Relaxed structures: Zr5TaRu8Ga2

Biaxial strain was applied to Zr5TaRu8Ga2 in the (100) plane. Positive strain is tensile. Indices refer to the conventional cell of the ordered crystal (P2/m). The atoms and the rest of the lattice relaxed, so that the only stress is the imposed one.

Zr5TaRu8Ga2 (P2/m), relaxed in HSE06:
{"group": "P2/m", "cell": {"a": 7.777, "b": 4.483, "c": 7.782, "beta": 109.47}, "sites": [["Ga", "1f", 0, 0.5, 0.5], ["Ga", "1g", 0.5, 0, 0.5], ["Ru", "2m", 0.1204, 0, 0.3639], ["Ru", "2m", 0.3684, 0, 0.1211], ["Ru", "2n", 0.1215, 0.5, 0.8796], ["Ru", "2n", 0.3757, 0.5, 0.6301], ["Ta", "1a", 0, 0, 0], ["Zr", "1e", 0.5, 0.5, 0], ["Zr", "2m", 0.244, 0, 0.7339], ["Zr", "2n", 0.2548, 0.5, 0.2649]]}

Zr5TaRu8Ga2 (P2/m), +0.8% biaxial strain in the (100) plane, relaxed in r2SCAN:
{"group": "P2/m", "cell": {"a": 7.759, "b": 4.536, "c": 7.868, "beta": 109.78}, "sites": [["Ga", "1f", 0, 0.5, 0.5], ["Ga", "1g", 0.5, 0, 0.5], ["Ru", "2m", 0.1214, 0, 0.3638], ["Ru", "2m", 0.3684, 0, 0.1213], ["Ru", "2n", 0.1209, 0.5, 0.8793], ["Ru", "2n", 0.3746, 0.5, 0.6297], ["Ta", "1a", 0, 0, 0], ["Zr", "1e", 0.5, 0.5, 0], ["Zr", "2m", 0.2437, 0, 0.7336], ["Zr", "2n", 0.2548, 0.5, 0.265]]}

Zr5TaRu8Ga2 (P2/m), +0.8% biaxial strain in the (100) plane, relaxed in PBEsol:
{"group": "P2/m", "cell": {"a": 7.707, "b": 4.507, "c": 7.816, "beta": 109.8}, "sites": [["Ga", "1f", 0, 0.5, 0.5], ["Ga", "1g", 0.5, 0, 0.5], ["Ru", "2m", 0.1216, 0, 0.3642], ["Ru", "2m", 0.3688, 0, 0.1213], ["Ru", "2n", 0.1212, 0.5, 0.8791], ["Ru", "2n", 0.3746, 0.5, 0.6299], ["Ta", "1a", 0, 0, 0], ["Zr", "1e", 0.5, 0.5, 0], ["Zr", "2m", 0.244, 0, 0.7342], ["Zr", "2n", 0.2548, 0.5, 0.2645]]}

Zr5TaRu8Ga2 (P2/m), +0.8% biaxial strain in the (100) plane, relaxed in HSE06:
{"group": "P2/m", "cell": {"a": 7.737, "b": 4.519, "c": 7.844, "beta": 109.75}, "sites": [["Ga", "1f", 0, 0.5, 0.5], ["Ga", "1g", 0.5, 0, 0.5], ["Ru", "2m", 0.1213, 0, 0.3637], ["Ru", "2m", 0.3685, 0, 0.1209], ["Ru", "2n", 0.1213, 0.5, 0.8798], ["Ru", "2n", 0.3748, 0.5, 0.63], ["Ta", "1a", 0, 0, 0], ["Zr", "1e", 0.5, 0.5, 0], ["Zr", "2m", 0.2439, 0, 0.7338], ["Zr", "2n", 0.2549, 0.5, 0.265]]}

Zr5TaRu8Ga2 (P2/m), +1.6% biaxial strain in the (100) plane, relaxed in r2SCAN:
{"group": "P2/m", "cell": {"a": 7.72, "b": 4.572, "c": 7.93, "beta": 110.08}, "sites": [["Ga", "1f", 0, 0.5, 0.5], ["Ga", "1g", 0.5, 0, 0.5], ["Ru", "2m", 0.1223, 0, 0.3636], ["Ru", "2m", 0.3686, 0, 0.1211], ["Ru", "2n", 0.1208, 0.5, 0.8796], ["Ru", "2n", 0.3736, 0.5, 0.6296], ["Ta", "1a", 0, 0, 0], ["Zr", "1e", 0.5, 0.5, 0], ["Zr", "2m", 0.2436, 0, 0.7335], ["Zr", "2n", 0.255, 0.5, 0.265]]}

Zr5TaRu8Ga2 (P2/m), +1.6% biaxial strain in the (100) plane, relaxed in PBEsol:
{"group": "P2/m", "cell": {"a": 7.668, "b": 4.543, "c": 7.878, "beta": 110.1}, "sites": [["Ga", "1f", 0, 0.5, 0.5], ["Ga", "1g", 0.5, 0, 0.5], ["Ru", "2m", 0.1226, 0, 0.364], ["Ru", "2m", 0.3691, 0, 0.1211], ["Ru", "2n", 0.121, 0.5, 0.8794], ["Ru", "2n", 0.3736, 0.5, 0.6298], ["Ta", "1a", 0, 0, 0], ["Zr", "1e", 0.5, 0.5, 0], ["Zr", "2m", 0.2439, 0, 0.7341], ["Zr", "2n", 0.255, 0.5, 0.2646]]}

Zr5TaRu8Ga2 (P2/m), +1.6% biaxial strain in the (100) plane, relaxed in HSE06:
{"group": "P2/m", "cell": {"a": 7.7, "b": 4.555, "c": 7.906, "beta": 110.03}, "sites": [["Ga", "1f", 0, 0.5, 0.5], ["Ga", "1g", 0.5, 0, 0.5], ["Ru", "2m", 0.1222, 0, 0.3635], ["Ru", "2m", 0.3686, 0, 0.1207], ["Ru", "2n", 0.1212, 0.5, 0.8801], ["Ru", "2n", 0.3739, 0.5, 0.6299], ["Ta", "1a", 0, 0, 0], ["Zr", "1e", 0.5, 0.5, 0], ["Zr", "2m", 0.2439, 0, 0.7337], ["Zr", "2n", 0.2551, 0.5, 0.265]]}

Zr5TaRu8Ga2 (P2/m), +2.4% biaxial strain in the (100) plane, relaxed in r2SCAN:
{"group": "P2/m", "cell": {"a": 7.683, "b": 4.608, "c": 7.993, "beta": 110.37}, "sites": [["Ga", "1f", 0, 0.5, 0.5], ["Ga", "1g", 0.5, 0, 0.5], ["Ru", "2m", 0.1232, 0, 0.3632], ["Ru", "2m", 0.3688, 0, 0.1209], ["Ru", "2n", 0.1206, 0.5, 0.8799], ["Ru", "2n", 0.3726, 0.5, 0.6296], ["Ta", "1a", 0, 0, 0], ["Zr", "1e", 0.5, 0.5, 0], ["Zr", "2m", 0.2434, 0, 0.7333], ["Zr", "2n", 0.2552, 0.5, 0.265]]}

Zr5TaRu8Ga2 (P2/m), +2.4% biaxial strain in the (100) plane, relaxed in PBEsol:
{"group": "P2/m", "cell": {"a": 7.632, "b": 4.578, "c": 7.94, "beta": 110.4}, "sites": [["Ga", "1f", 0, 0.5, 0.5], ["Ga", "1g", 0.5, 0, 0.5], ["Ru", "2m", 0.1235, 0, 0.3636], ["Ru", "2m", 0.3693, 0, 0.121], ["Ru", "2n", 0.1207, 0.5, 0.8796], ["Ru", "2n", 0.3727, 0.5, 0.6297], ["Ta", "1a", 0, 0, 0], ["Zr", "1e", 0.5, 0.5, 0], ["Zr", "2m", 0.2437, 0, 0.7339], ["Zr", "2n", 0.2552, 0.5, 0.2646]]}

Zr5TaRu8Ga2 (P2/m), +2.4% biaxial strain in the (100) plane, relaxed in HSE06:
{"group": "P2/m", "cell": {"a": 7.666, "b": 4.591, "c": 7.969, "beta": 110.31}, "sites": [["Ga", "1f", 0, 0.5, 0.5], ["Ga", "1g", 0.5, 0, 0.5], ["Ru", "2m", 0.123, 0, 0.3632], ["Ru", "2m", 0.3688, 0, 0.1205], ["Ru", "2n", 0.121, 0.5, 0.8804], ["Ru", "2n", 0.3731, 0.5, 0.6299], ["Ta", "1a", 0, 0, 0], ["Zr", "1e", 0.5, 0.5, 0], ["Zr", "2m", 0.2438, 0, 0.7336], ["Zr", "2n", 0.2552, 0.5, 0.2649]]}

Zr5TaRu8Ga2 (P2/m), +2.4% biaxial strain in the (100) plane, other dimensions held, relaxed in r2SCAN:
{"group": "P2/m", "cell": {"a": 7.823, "b": 4.608, "c": 7.993, "beta": 109.91}, "sites": [["Ga", "1f", 0, 0.5, 0.5], ["Ga", "1g", 0.5, 0, 0.5], ["Ru", "2m", 0.1215, 0, 0.3625], ["Ru", "2m", 0.3677, 0, 0.1205], ["Ru", "2n", 0.1207, 0.5, 0.8801], ["Ru", "2n", 0.374, 0.5, 0.6301], ["Ta", "1a", 0, 0, 0], ["Zr", "1e", 0.5, 0.5, 0], ["Zr", "2m", 0.2435, 0, 0.7336], ["Zr", "2n", 0.2546, 0.5, 0.2647]]}

Zr5TaRu8Ga2 (P2/m), +2.4% biaxial strain in the (100) plane, other dimensions held, relaxed in PBEsol:
{"group": "P2/m", "cell": {"a": 7.772, "b": 4.578, "c": 7.94, "beta": 109.92}, "sites": [["Ga", "1f", 0, 0.5, 0.5], ["Ga", "1g", 0.5, 0, 0.5], ["Ru", "2m", 0.1217, 0, 0.3629], ["Ru", "2m", 0.3681, 0, 0.1205], ["Ru", "2n", 0.1209, 0.5, 0.8799], ["Ru", "2n", 0.3741, 0.5, 0.6302], ["Ta", "1a", 0, 0, 0], ["Zr", "1e", 0.5, 0.5, 0], ["Zr", "2m", 0.2438, 0, 0.7342], ["Zr", "2n", 0.2546, 0.5, 0.2643]]}

Zr5TaRu8Ga2 (P2/m), +2.4% biaxial strain in the (100) plane, other dimensions held, relaxed in HSE06:
{"group": "P2/m", "cell": {"a": 7.798, "b": 4.591, "c": 7.969, "beta": 109.9}, "sites": [["Ga", "1f", 0, 0.5, 0.5], ["Ga", "1g", 0.5, 0, 0.5], ["Ru", "2m", 0.1215, 0, 0.3625], ["Ru", "2m", 0.3678, 0, 0.1201], ["Ru", "2n", 0.1211, 0.5, 0.8807], ["Ru", "2n", 0.3743, 0.5, 0.6303], ["Ta", "1a", 0, 0, 0], ["Zr", "1e", 0.5, 0.5, 0], ["Zr", "2m", 0.2438, 0, 0.7338], ["Zr", "2n", 0.2547, 0.5, 0.2646]]}
